Relaxed structures from a DFT study of these cases:
- MoCl5 adsorbed on a full inhibitor layer of tris(dimethylamino)(methyl)silane (bound by SiMe(NMe2)3 + H* → SiC5H15N2* + C2H7N; 1.4 per nm²) on amorphous SiO2 with 4.1 OH per nm²
- the reaction O-H* + MoCl5 → O-MoCl4* + HCl at a full inhibitor layer of tris(dimethylamino)(methyl)silane (bound by SiMe(NMe2)3 + H* → SiC5H15N2* + C2H7N; 1.4 per nm²) on amorphous SiO2 with 4.1 OH per nm²
- the reaction O-[C5H15N2Si]* + MoCl5 → O-MoCl4* + [C5H15N2Si]Cl at a full inhibitor layer of tris(dimethylamino)(methyl)silane (bound by SiMe(NMe2)3 + H* → SiC5H15N2* + C2H7N; 1.4 per nm²) on amorphous SiO2 with 4.1 OH per nm²
- MoCl5 adsorbed on a full inhibitor layer of tris(dimethylamino)(methyl)silane (bound by SiMe(NMe2)3 + H* → SiC5H15N2* + C2H7N; 1.4 per nm²), less one molecule per cell, on amorphous SiO2 with 4.1 OH per nm²
- the reaction O-H* + MoCl5 → O-MoCl4* + HCl at a full inhibitor layer of tris(dimethylamino)(methyl)silane (bound by SiMe(NMe2)3 + H* → SiC5H15N2* + C2H7N; 1.4 per nm²), less one molecule per cell, on amorphous SiO2 with 4.1 OH per nm²
- the reaction O-[C5H15N2Si]* + MoCl5 → O-MoCl4* + [C5H15N2Si]Cl at a full inhibitor layer of tris(dimethylamino)(methyl)silane (bound by SiMe(NMe2)3 + H* → SiC5H15N2* + C2H7N; 1.4 per nm²), less one molecule per cell, on amorphous SiO2 with 4.1 OH per nm²

They can include metastable forms and reference structures, such as a clean host or a free molecule. Learned potentials proposed many of the starting structures, and made any amorphous part.

A slab (C10Cl5H40MoN4O60Si31, net moment 1 μB), relaxed in r2SCAN+rVV10 with the first 34 atoms held:
151
Lattice="12.0481 0 0 -0.1842 12.0409 0 0 0 30" pbc="T T F"
H 6.495 8.504 6
H 1.397 2.37 6.221
H 5.891 4.253 6.189
H 11.44 11.547 6.235
O 0.269 11.591 6.618
O 0.771 2.226 6.933
O 8.161 3.645 7.092
H 10.633 4.226 7.212
Si 6.606 3.958 7.436
Si 6.571 8.685 7.449
Si 0.771 0.764 7.654
O 7.192 10.182 7.744
H 2.94 4.14 7.884
Si 9.444 3.98 8.027
O 5.941 2.668 8.148
O 7.549 7.546 8.092
O 5.076 8.57 8.086
O 2.237 0.405 8.21
O 6.488 5.182 8.481
O 9.145 0.083 8.704
O 11.695 0.874 8.784
O 9.067 5.368 8.81
O 3.884 10.753 8.875
O 9.703 2.679 8.951
Si 7.654 6.183 8.968
Si 7.948 10.878 9.001
Si 3.326 0.06 9.346
Si 10.2 1.178 9.301
Si 4.285 9.267 9.312
O 8.806 9.659 9.647
O 2.968 8.441 9.835
O 6.863 11.426 10.101
O 5.329 9.28 10.562
O 2.308 11.819 10.685
Si 3.025 4.293 9.321
O 3.045 5.889 9.444
O 4.472 1.159 9.658
Si 5.365 2.508 9.662
O 4.384 3.737 9.997
O 1.799 3.59 10.115
O 7.34 6.405 10.549
Si 2.852 7.013 10.554
O 6.545 2.608 10.775
O 10.345 1.102 10.906
O 1.392 6.772 11.22
Si 9.174 9.499 11.225
O 11.745 3.265 11.539
O 10.62 10.097 11.544
Si 1.313 3.305 11.635
O 4.125 7.024 11.578
O 9.033 7.967 11.675
Si 7.077 11.489 11.717
O 9.042 3.181 11.756
Si 10.456 2.372 11.918
Si 4.969 8.388 11.909
Si 7.613 2.431 11.982
Si 7.703 7.089 11.966
Si 1.985 0.283 12.123
O 7.952 0.854 12.06
O 8.101 10.319 12.11
O 1.989 1.92 12.178
O 0.291 11.849 12.355
O 6.407 7.945 12.501
O 1.738 4.571 12.589
Si 1.148 6.096 12.678
O 5.814 11.341 12.724
O 3.996 9.224 12.888
Si 11.366 10.673 12.855
O 8.069 6.102 13.195
O 2.699 11.56 13.234
O 11.683 6.054 13.265
O 10.707 1.892 13.43
O 0.144 9.396 13.405
O 7.082 2.815 13.457
O 1.877 7.186 13.659
H 5.42 4.987 13.9
Si 3.314 10.24 13.954
O 10.37 11.353 13.953
H 4.529 3.504 14.23
Si 1.049 8.434 14.344
H 3.702 5.064 14.381
Si 5.87 11.369 14.38
C 4.654 4.545 14.541
Si 10.256 0.814 14.552
H 1.393 1.173 14.554
H 7.434 9.705 14.578
Si 8.44 6.568 14.715
O 8.48 8.206 14.703
Si 7.318 1.956 14.846
H 4.7 7.458 14.821
O 6.133 0.845 14.901
O 8.708 1.127 14.867
Si 11.47 6.18 14.905
O 2.222 9.435 14.866
O 4.472 10.767 14.931
H 2.914 1.948 14.995
H 1.409 2.881 15.021
O 7.104 10.528 14.979
C 1.848 1.903 15.232
O 9.887 6.037 15.197
O 0 7.678 15.335
H 9.02 8.624 15.392
O 0.288 5.073 15.653
O 7.327 5.995 15.72
O 11.105 1.05 15.891
N 5.066 4.606 15.95
C 4.936 7.574 15.882
H 5.509 8.493 16.002
O 7.224 2.955 16.09
H 6.44 3.583 16.054
H -0.031 4.293 16.224
Si 5.862 6.08 16.418
H 3.981 7.693 16.399
H 2.095 11.523 16.491
N 1.65 1.528 16.626
H 3.989 2.935 16.634
H 3.059 4.44 16.649
H 3.554 0.659 16.81
H 9.61 3.084 16.773
C 4.054 4.009 16.822
Cl 9.675 10.319 16.861
C 2.508 0.417 17.023
Si 0.007 1.563 17.116
N 11.625 3.243 17.405
H 10.042 4.623 17.523
C 10.196 3.54 17.568
H 4.324 4.148 17.869
H 7.556 4.524 17.955
Cl 5.688 10.332 18.012
H 2.418 0.228 18.093
N 6.064 5.987 18.145
Cl 8.137 0.627 18.248
Cl 8.078 8.025 18.27
Mo 7.91 10.352 18.301
H 1.406 3.6 18.383
H 0.264 4.956 18.418
H 9.811 3.178 18.53
C 0.354 3.868 18.485
H 11.852 11.539 18.483
H 4.587 7.397 18.624
C 11.824 0.555 18.65
C 6.938 4.987 18.723
H 10.798 0.636 19.012
C 5.189 6.627 19.102
H 6.353 4.199 19.216
H 0.442 0.91 19.44
H -0.001 3.555 19.475
H 7.587 5.445 19.478
H 4.522 5.89 19.57
H 5.778 7.096 19.897
Cl 8.519 10.353 20.456

A slab (C10Cl4H39MoN4O60Si31, net moment 1 μB), relaxed in r2SCAN+rVV10 with the first 34 atoms held:
149
Lattice="12.0481 0 0 -0.1842 12.0409 0 0 0 30" pbc="T T F"
H 6.495 8.504 6
H 1.397 2.37 6.221
H 5.891 4.253 6.189
H 11.44 11.547 6.235
O 0.269 11.591 6.618
O 0.771 2.226 6.933
O 8.161 3.645 7.092
H 10.633 4.226 7.212
Si 6.606 3.958 7.436
Si 6.571 8.685 7.449
Si 0.771 0.764 7.654
O 7.192 10.182 7.744
H 2.94 4.14 7.884
Si 9.444 3.98 8.027
O 5.941 2.668 8.148
O 7.549 7.546 8.092
O 5.076 8.57 8.086
O 2.237 0.405 8.21
O 6.488 5.182 8.481
O 9.145 0.083 8.704
O 11.695 0.874 8.784
O 9.067 5.368 8.81
O 3.884 10.753 8.875
O 9.703 2.679 8.951
Si 7.654 6.183 8.968
Si 7.948 10.878 9.001
Si 3.326 0.06 9.346
Si 10.2 1.178 9.301
Si 4.285 9.267 9.312
O 8.806 9.659 9.647
O 2.968 8.441 9.835
O 6.863 11.426 10.101
O 5.329 9.28 10.562
O 2.308 11.819 10.685
Si 3.016 4.302 9.318
O 3.044 5.898 9.444
O 4.472 1.159 9.661
Si 5.353 2.515 9.655
O 4.37 3.739 9.993
O 1.787 3.605 10.109
O 7.342 6.403 10.548
Si 2.847 7.017 10.559
O 6.535 2.634 10.759
O 10.344 1.102 10.907
O 1.384 6.772 11.218
Si 9.203 9.489 11.215
O 11.75 3.263 11.542
O 10.658 10.08 11.518
Si 1.316 3.316 11.633
O 4.114 7.03 11.587
O 9.047 3.207 11.693
O 9.04 7.961 11.66
Si 7.123 11.491 11.718
Si 10.447 2.389 11.901
Si 7.62 2.468 11.943
Si 4.975 8.386 11.91
O 7.933 0.886 12.038
Si 7.709 7.086 11.969
Si 1.987 0.295 12.118
O 8.169 10.35 12.105
O 2.003 1.93 12.163
O 0.293 11.868 12.353
O 6.411 7.946 12.489
O 1.735 4.579 12.59
Si 1.136 6.103 12.681
Si 11.367 10.684 12.839
O 5.926 11.287 12.813
O 4.012 9.24 12.89
O 8.061 6.089 13.192
O 2.706 11.569 13.227
O 11.673 6.055 13.266
O 10.638 1.934 13.429
O 7.122 2.874 13.422
O 0.137 9.419 13.423
O 1.864 7.2 13.653
H 5.495 5.007 13.872
Si 3.299 10.238 13.945
O 10.352 11.382 13.908
H 4.565 3.533 14.146
Si 1.035 8.439 14.349
H 3.783 5.107 14.363
Si 5.805 11.471 14.426
Si 10.218 0.825 14.529
H 1.322 1.205 14.488
C 4.722 4.558 14.497
O 8.493 8.225 14.606
Si 8.424 6.607 14.707
O 6.062 0.967 14.849
O 8.638 1.061 14.825
Si 7.319 2.022 14.807
H 2.825 2.028 14.917
Si 11.442 6.183 14.906
H 4.773 7.58 14.903
O 2.217 9.439 14.862
O 4.448 10.794 14.933
H 1.292 2.907 14.975
C 1.765 1.941 15.168
O 9.863 6.042 15.2
H 9.094 8.706 15.191
O -0.015 7.68 15.333
O 6.977 10.661 15.322
O 0.261 5.076 15.656
O 7.295 6.102 15.726
O 11.026 1.085 15.884
N 5.143 4.557 15.906
H 6.464 3.629 16.033
C 4.744 7.469 15.99
O 7.276 2.996 16.061
H -0.064 4.304 16.229
H 3.705 7.257 16.255
H 5.014 8.426 16.437
H 2.043 11.539 16.409
H 4.053 2.867 16.526
Si 5.841 6.063 16.471
N 1.6 1.544 16.558
H 3.131 4.375 16.595
H 3.509 0.683 16.669
Cl 9.763 10.23 16.737
C 4.124 3.933 16.754
C 2.474 0.437 16.924
H 9.569 3.104 16.853
Si 12.021 1.567 17.093
Mo 7.48 10.6 17.055
N 11.605 3.241 17.423
C 10.187 3.549 17.631
H 10.04 4.633 17.594
H 4.397 4.036 17.804
H 2.434 0.253 17.998
H 7.682 4.631 17.956
Cl 5.372 10.882 17.956
Cl 8.22 0.476 18.118
Cl 7.498 8.576 18.053
N 6.066 5.949 18.158
H 1.423 3.591 18.331
H 0.28 4.941 18.43
H -0.162 11.511 18.397
C 0.375 3.853 18.479
C 11.839 0.516 18.603
H 9.828 3.192 18.607
C 7.043 5.046 18.733
H 4.483 7.233 18.661
H 10.821 0.558 18.989
C 5.155 6.514 19.13
H 6.56 4.206 19.253
H 0.467 0.863 19.388
H 0.061 3.527 19.479
H 7.674 5.571 19.462
H 4.546 5.737 19.615
H 5.708 7.041 19.916

A slab (C10Cl5H40MoN4O60Si31, net moment 1 μB), relaxed in r2SCAN+rVV10 with the first 34 atoms held:
151
Lattice="12.0481 0 0 -0.1842 12.0409 0 0 0 30" pbc="T T F"
H 6.495 8.504 6
H 1.397 2.37 6.221
H 5.891 4.253 6.189
H 11.44 11.547 6.235
O 0.269 11.591 6.618
O 0.771 2.226 6.933
O 8.161 3.645 7.092
H 10.633 4.226 7.212
Si 6.606 3.958 7.436
Si 6.571 8.685 7.449
Si 0.771 0.764 7.654
O 7.192 10.182 7.744
H 2.94 4.14 7.884
Si 9.444 3.98 8.027
O 5.941 2.668 8.148
O 7.549 7.546 8.092
O 5.076 8.57 8.086
O 2.237 0.405 8.21
O 6.488 5.182 8.481
O 9.145 0.083 8.704
O 11.695 0.874 8.784
O 9.067 5.368 8.81
O 3.884 10.753 8.875
O 9.703 2.679 8.951
Si 7.654 6.183 8.968
Si 7.948 10.878 9.001
Si 3.326 0.06 9.346
Si 10.2 1.178 9.301
Si 4.285 9.267 9.312
O 8.806 9.659 9.647
O 2.968 8.441 9.835
O 6.863 11.426 10.101
O 5.329 9.28 10.562
O 2.308 11.819 10.685
Si 3.03 4.277 9.319
O 3.052 5.876 9.427
O 4.473 1.159 9.659
Si 5.369 2.507 9.665
O 4.392 3.738 9.999
O 1.817 3.54 10.104
Si 2.866 7.004 10.532
O 7.318 6.385 10.558
O 6.542 2.609 10.789
O 10.362 1.104 10.904
O 1.411 6.75 11.197
Si 9.17 9.461 11.224
O 11.763 3.283 11.549
O 10.644 9.999 11.539
Si 1.333 3.286 11.633
O 4.13 7.02 11.563
O 9.056 3.193 11.709
O 8.991 7.931 11.668
Si 7.092 11.486 11.71
Si 10.467 2.389 11.896
Si 4.949 8.398 11.903
Si 7.635 2.442 11.973
Si 7.647 7.078 11.988
Si 1.976 0.256 12.135
O 7.953 0.859 12.063
O 8.13 10.331 12.1
O 1.946 1.889 12.214
O 0.303 11.761 12.376
O 1.834 4.548 12.548
O 6.382 7.986 12.5
Si 1.255 6.073 12.663
O 5.821 11.331 12.708
O 3.955 9.248 12.846
Si 11.365 10.584 12.859
O 11.82 5.973 13.281
O 7.921 6.138 13.286
O 2.71 11.59 13.27
O 10.677 1.894 13.411
O 7.182 2.845 13.472
O 0.124 9.318 13.462
O 1.974 7.195 13.612
H 3.897 3.832 13.839
H 4.355 5.528 13.916
Si 3.318 10.246 13.948
O 10.316 11.301 13.891
Si 1.11 8.387 14.353
Si 5.858 11.397 14.356
Si 10.266 0.771 14.484
C 4.398 4.582 14.455
H 5.446 4.289 14.573
O 8.618 8.372 14.582
Si 8.481 6.777 14.694
H 7.886 9.01 14.677
O 6.111 0.886 14.829
Si 7.335 1.95 14.835
O 8.7 1.024 14.865
Si 11.501 6.146 14.882
H 3.996 7.533 14.91
O 2.244 9.434 14.867
O 4.509 10.727 14.92
O 9.921 6.162 14.971
O 7.099 10.536 14.963
H 7.899 11.053 15.118
H 5.679 7.286 15.402
O 0.172 7.547 15.379
H 2.692 2.843 15.697
N 3.708 4.673 15.747
O -0.012 4.869 15.716
O 11.171 0.953 15.798
C 4.666 7.437 15.766
O 7.629 6.359 16.036
O 7.126 2.846 16.132
H 1.75 0.762 16.161
H 4.365 2.735 16.297
C 3.456 3.348 16.299
H 11.361 4.49 16.297
H 4.637 8.364 16.337
H 7.835 3.353 16.573
H 2.486 11.346 16.578
Si 4.052 6.004 16.734
H 9.607 10.322 16.699
C 1.913 0.008 16.933
N 0.493 11.343 17.218
Si 11.237 0.18 17.252
H 0.529 2.621 17.329
H 3.097 3.41 17.327
H 8.681 11.648 17.434
H 1.488 4.904 17.46
H 1.366 9.462 17.488
C 9.617 11.085 17.484
Cl 9.235 4.356 17.634
H 2.324 0.507 17.824
N 2.86 6.427 17.864
Mo 8.004 6.476 17.881
Cl 10.035 7.517 17.854
C 0.698 10.151 18.017
Cl 5.705 5.298 18.055
Cl 6.945 8.513 18.148
H 11.804 9.634 18.193
C 0.121 2.54 18.338
C 1.747 5.588 18.262
N 11.231 1.442 18.427
H 9.618 10.545 18.431
H 0.864 6.21 18.456
H 3.984 8.088 18.533
H 11.664 3.482 18.581
C 3.203 7.412 18.882
H 0.957 2.422 19.044
H 1.16 10.378 18.989
H 2.315 8.004 19.125
H 1.97 5.021 19.178
H 9.835 0.553 19.716
C 10.544 1.378 19.697
H 3.562 6.935 19.803
H 9.989 2.31 19.865
Cl 8.012 6.003 20.131
H 11.246 1.253 20.533

A slab (C5Cl4H25MoN2O60Si30, net moment 1 μB), relaxed in r2SCAN+rVV10 with the first 34 atoms held:
127
Lattice="12.0481 0 0 -0.1842 12.0409 0 0 0 30" pbc="T T F"
H 6.495 8.504 6
H 1.397 2.37 6.221
H 5.891 4.253 6.189
H 11.44 11.547 6.235
O 0.269 11.591 6.618
O 0.771 2.226 6.933
O 8.161 3.645 7.092
H 10.633 4.226 7.212
Si 6.606 3.958 7.436
Si 6.571 8.685 7.449
Si 0.771 0.764 7.654
O 7.192 10.182 7.744
H 2.94 4.14 7.884
Si 9.444 3.98 8.027
O 5.941 2.668 8.148
O 7.549 7.546 8.092
O 5.076 8.57 8.086
O 2.237 0.405 8.21
O 6.488 5.182 8.481
O 9.145 0.083 8.704
O 11.695 0.874 8.784
O 9.067 5.368 8.81
O 3.884 10.753 8.875
O 9.703 2.679 8.951
Si 7.654 6.183 8.968
Si 7.948 10.878 9.001
Si 3.326 0.06 9.346
Si 10.2 1.178 9.301
Si 4.285 9.267 9.312
O 8.806 9.659 9.647
O 2.968 8.441 9.835
O 6.863 11.426 10.101
O 5.329 9.28 10.562
O 2.308 11.819 10.685
Si 3.025 4.296 9.32
O 3.049 5.892 9.441
O 4.473 1.161 9.66
Si 5.362 2.513 9.663
O 4.385 3.743 9.992
O 1.807 3.581 10.114
O 7.341 6.41 10.547
Si 2.856 7.013 10.557
O 6.534 2.626 10.79
O 10.351 1.106 10.904
O 1.4 6.755 11.222
Si 9.177 9.501 11.224
O 11.754 3.278 11.536
O 10.642 10.066 11.52
Si 1.324 3.304 11.637
O 4.128 7.03 11.578
O 9.05 3.207 11.718
O 9.018 7.979 11.707
Si 7.085 11.508 11.71
Si 10.458 2.392 11.892
Si 4.962 8.396 11.916
O 7.961 0.877 12.042
Si 7.627 2.454 11.971
Si 7.683 7.096 11.964
Si 1.993 0.276 12.133
O 8.127 10.354 12.109
O 1.969 1.909 12.186
O 0.303 11.823 12.367
O 6.412 7.973 12.495
O 1.764 4.56 12.591
Si 1.178 6.086 12.69
O 5.824 11.391 12.724
Si 11.39 10.626 12.837
O 3.986 9.262 12.864
O 8.04 6.084 13.185
O 11.716 6.024 13.282
O 2.712 11.589 13.266
O 10.673 1.901 13.407
O 0.16 9.356 13.394
O 7.165 2.829 13.481
O 1.9 7.189 13.651
O 10.359 11.304 13.913
Si 3.317 10.245 13.965
Si 1.074 8.418 14.355
Si 5.868 11.387 14.375
Si 10.292 0.774 14.494
Si 8.438 6.547 14.69
O 8.715 0.971 14.829
H 2.934 1.946 14.765
Si 7.379 1.922 14.829
H 1.326 2.688 14.799
H 7.641 8.747 14.8
O 6.164 0.857 14.925
Si 11.485 6.17 14.917
O 2.226 9.446 14.872
O 7.081 10.445 14.915
O 4.505 10.745 14.934
H 7.965 10.829 14.863
O 8.368 8.118 14.956
O 9.886 6.042 15.147
Cl 4.703 6.936 15.198
O 0.03 7.656 15.345
C 2.177 2.397 15.415
O 0.244 5.057 15.707
O 7.381 5.742 15.715
O 11.163 0.998 15.806
H 2.604 3.317 15.84
H 7.538 3.819 15.989
O 7.372 2.879 16.12
H -0.046 4.235 16.217
N 1.77 1.453 16.442
H 3.615 0.455 16.525
Mo 6.098 6.246 16.919
Si 0.158 1.435 16.989
H 9.68 2.803 17.028
C 2.893 0.929 17.197
N 11.74 3.08 17.403
Cl 4.536 4.769 17.56
H 3.426 1.724 17.74
C 10.33 3.315 17.735
H 10.108 4.386 17.689
Cl 5.939 8.291 17.818
H 2.564 0.182 17.919
H 1.615 3.541 18.134
H 0.047 11.287 18.125
C 11.987 0.261 18.401
C 0.571 3.699 18.404
H 0.392 4.776 18.435
H 10.934 0.23 18.689
H 10.08 2.969 18.746
Cl 7.435 5.576 18.696
H 0.516 0.552 19.281
H 0.399 3.294 19.41

A slab (C5Cl5H26MoN2O60Si30, net moment 1 μB), relaxed in r2SCAN+rVV10 with the first 34 atoms held:
129
Lattice="12.0481 0 0 -0.1842 12.0409 0 0 0 27.5" pbc="T T F"
H 6.495 8.504 6
H 1.397 2.37 6.221
H 5.891 4.253 6.189
H 11.44 11.547 6.235
O 0.269 11.591 6.618
O 0.771 2.226 6.933
O 8.161 3.645 7.092
H 10.633 4.226 7.212
Si 6.606 3.958 7.436
Si 6.571 8.685 7.449
Si 0.771 0.764 7.654
O 7.192 10.182 7.743
H 2.94 4.14 7.884
Si 9.444 3.98 8.027
O 5.941 2.668 8.148
O 7.549 7.546 8.092
O 5.076 8.57 8.086
O 2.237 0.405 8.21
O 6.488 5.182 8.481
O 9.145 0.083 8.704
O 11.695 0.874 8.784
O 9.067 5.368 8.81
O 3.884 10.753 8.875
O 9.703 2.679 8.951
Si 7.654 6.183 8.968
Si 7.948 10.878 9
Si 3.326 0.06 9.347
Si 10.2 1.178 9.301
Si 4.285 9.267 9.312
O 8.806 9.659 9.647
O 2.968 8.441 9.835
O 6.863 11.426 10.101
O 5.329 9.28 10.562
O 2.308 11.819 10.685
Si 3.03 4.297 9.322
O 3.045 5.892 9.452
O 4.472 1.162 9.661
Si 5.363 2.513 9.661
O 4.392 3.746 9.993
O 1.818 3.573 10.117
O 7.346 6.41 10.547
Si 2.854 7.017 10.564
O 6.545 2.623 10.778
O 10.357 1.104 10.902
O 1.401 6.763 11.236
Si 9.165 9.49 11.228
O 11.758 3.284 11.525
O 10.632 10.05 11.518
Si 1.327 3.305 11.638
O 4.12 7.038 11.59
O 9.065 3.208 11.713
O 9.007 7.974 11.722
Si 7.085 11.517 11.705
Si 10.472 2.391 11.887
Si 4.965 8.399 11.922
O 7.977 0.88 12.034
Si 7.642 2.458 11.954
Si 7.681 7.075 11.982
Si 1.976 0.274 12.127
O 8.117 10.355 12.114
O 1.96 1.907 12.197
O 0.285 11.819 12.346
O 6.406 7.96 12.497
O 1.764 4.559 12.594
Si 1.176 6.085 12.699
O 5.818 11.427 12.712
Si 11.385 10.616 12.827
O 3.998 9.278 12.873
O 8.025 6.05 13.184
O 11.706 6.025 13.268
O 2.678 11.582 13.266
O 10.706 1.893 13.399
O 0.166 9.356 13.391
O 7.176 2.836 13.461
O 1.901 7.174 13.677
O 10.347 11.295 13.899
Si 3.305 10.252 13.968
Si 1.065 8.409 14.363
Si 5.86 11.409 14.363
Si 10.298 0.767 14.478
H 7.934 10.548 14.525
Cl 4.645 4.758 14.655
Si 8.354 6.422 14.745
O 8.734 1.019 14.815
H 2.943 1.767 14.84
Si 7.387 1.925 14.797
O 6.157 0.886 14.918
H 1.399 2.647 14.889
Si 11.445 6.162 14.898
O 2.218 9.444 14.876
O 7.051 10.454 14.9
O 4.474 10.818 14.926
O 8.276 7.996 15.037
H 7.445 8.492 15.05
O 9.858 5.98 15.133
O -0.006 7.65 15.33
C 2.227 2.273 15.493
Cl 5.161 7.91 15.58
O 0.244 5.06 15.68
O 7.31 5.556 15.702
O 11.173 0.971 15.795
H 7.478 4.577 15.751
H 2.743 3.145 15.929
O 7.443 2.949 16.053
H -0.042 4.242 16.176
N 1.756 1.369 16.52
H 3.516 0.234 16.565
Mo 5.165 5.851 16.584
H 6.682 2.974 16.68
Si 0.111 1.395 17.019
H 9.689 2.813 17.006
C 2.824 0.724 17.255
Cl 3.073 6.197 17.331
N 11.748 3.049 17.41
H 10.143 4.398 17.637
C 10.339 3.323 17.714
Cl 5.117 3.712 17.718
H 3.406 1.46 17.83
H 2.246 12.016 17.94
H -0.109 11.238 18.145
H 1.626 3.485 18.164
Cl 6.424 6.611 18.321
C 11.878 0.225 18.421
C 0.579 3.673 18.408
H 0.428 4.755 18.403
H 10.821 0.244 18.697
H 10.068 3.005 18.729
H 0.411 0.486 19.308
H 0.377 3.302 19.422

A slab (C5H26N2O60Si30), relaxed in r2SCAN+rVV10 with the first 34 atoms held:
123
Lattice="12.0481 0 0 -0.1842 12.0409 0 0 0 27.5" pbc="T T F"
H 6.495 8.504 6
H 1.397 2.37 6.221
H 5.891 4.253 6.189
H 11.44 11.547 6.235
O 0.269 11.591 6.618
O 0.771 2.226 6.933
O 8.161 3.645 7.092
H 10.633 4.226 7.212
Si 6.606 3.958 7.436
Si 6.571 8.685 7.449
Si 0.771 0.764 7.654
O 7.192 10.182 7.743
H 2.94 4.14 7.884
Si 9.444 3.98 8.027
O 5.941 2.668 8.148
O 7.549 7.546 8.092
O 5.076 8.57 8.086
O 2.237 0.405 8.21
O 6.488 5.182 8.481
O 9.145 0.083 8.704
O 11.695 0.874 8.784
O 9.067 5.368 8.81
O 3.884 10.753 8.875
O 9.703 2.679 8.951
Si 7.654 6.183 8.968
Si 7.948 10.878 9
Si 3.326 0.06 9.347
Si 10.2 1.178 9.301
Si 4.285 9.267 9.312
O 8.806 9.659 9.647
O 2.968 8.441 9.835
O 6.863 11.426 10.101
O 5.329 9.28 10.562
O 2.308 11.819 10.685
Si 3.027 4.294 9.32
O 3.046 5.89 9.435
O 4.472 1.161 9.661
Si 5.361 2.512 9.66
O 4.389 3.745 9.993
O 1.815 3.572 10.119
O 7.346 6.415 10.543
Si 2.858 7.011 10.552
O 6.54 2.617 10.78
O 10.345 1.102 10.905
O 1.404 6.754 11.218
Si 9.173 9.491 11.225
O 11.76 3.268 11.536
O 10.635 10.069 11.518
Si 1.331 3.3 11.643
O 4.131 7.023 11.57
O 9.053 3.201 11.721
O 9.02 7.974 11.705
Si 7.083 11.508 11.705
Si 10.463 2.387 11.894
Si 4.978 8.38 11.913
Si 7.628 2.458 11.963
Si 7.702 7.065 11.982
Si 1.988 0.271 12.134
O 7.951 0.877 12.066
O 8.123 10.354 12.113
O 1.976 1.905 12.2
O 0.293 11.833 12.374
O 6.414 7.941 12.501
O 1.765 4.559 12.593
Si 1.176 6.087 12.684
O 5.813 11.383 12.705
Si 11.373 10.637 12.835
O 4.011 9.234 12.888
O 8.072 6.029 13.158
O 11.711 6.032 13.257
O 2.707 11.565 13.258
O 10.678 1.899 13.41
O 0.158 9.38 13.402
O 7.143 2.846 13.466
O 1.898 7.189 13.651
O 10.311 11.313 13.889
Si 3.318 10.228 13.964
Si 1.062 8.417 14.349
Si 5.867 11.361 14.353
Si 10.272 0.778 14.495
H 7.94 10.485 14.457
Si 8.37 6.444 14.728
H 2.93 1.883 14.818
Si 7.336 1.926 14.793
O 6.146 0.84 14.901
O 8.716 1.071 14.87
H 1.369 2.714 14.871
Si 11.455 6.175 14.889
O 8.349 8.051 14.889
O 2.228 9.431 14.874
O 7.08 10.434 14.892
O 4.5 10.745 14.936
H 7.526 8.547 14.979
O 9.879 6.002 15.128
O 0.009 7.658 15.327
C 2.205 2.369 15.479
O 0.266 5.084 15.68
O 7.295 5.764 15.711
O 11.163 0.95 15.802
H 7.207 4.801 15.752
H 2.684 3.259 15.912
O 7.219 2.985 16.025
H -0.044 4.257 16.141
N 1.754 1.437 16.501
H 3.549 0.35 16.566
H 9.663 2.814 16.819
H 6.933 2.654 16.879
Si 0.13 1.415 16.996
C 2.851 0.849 17.245
N 11.679 3.055 17.37
H 10.049 4.384 17.521
C 10.254 3.311 17.586
H 3.419 1.612 17.802
H 2.489 0.109 17.957
H 1.5 3.51 18.227
H -0.013 11.276 18.16
C 11.934 0.257 18.421
C 0.441 3.7 18.409
H 0.284 4.781 18.385
H 9.917 2.961 18.573
H 10.877 0.237 18.695
H 0.454 0.552 19.305
H 0.185 3.338 19.415
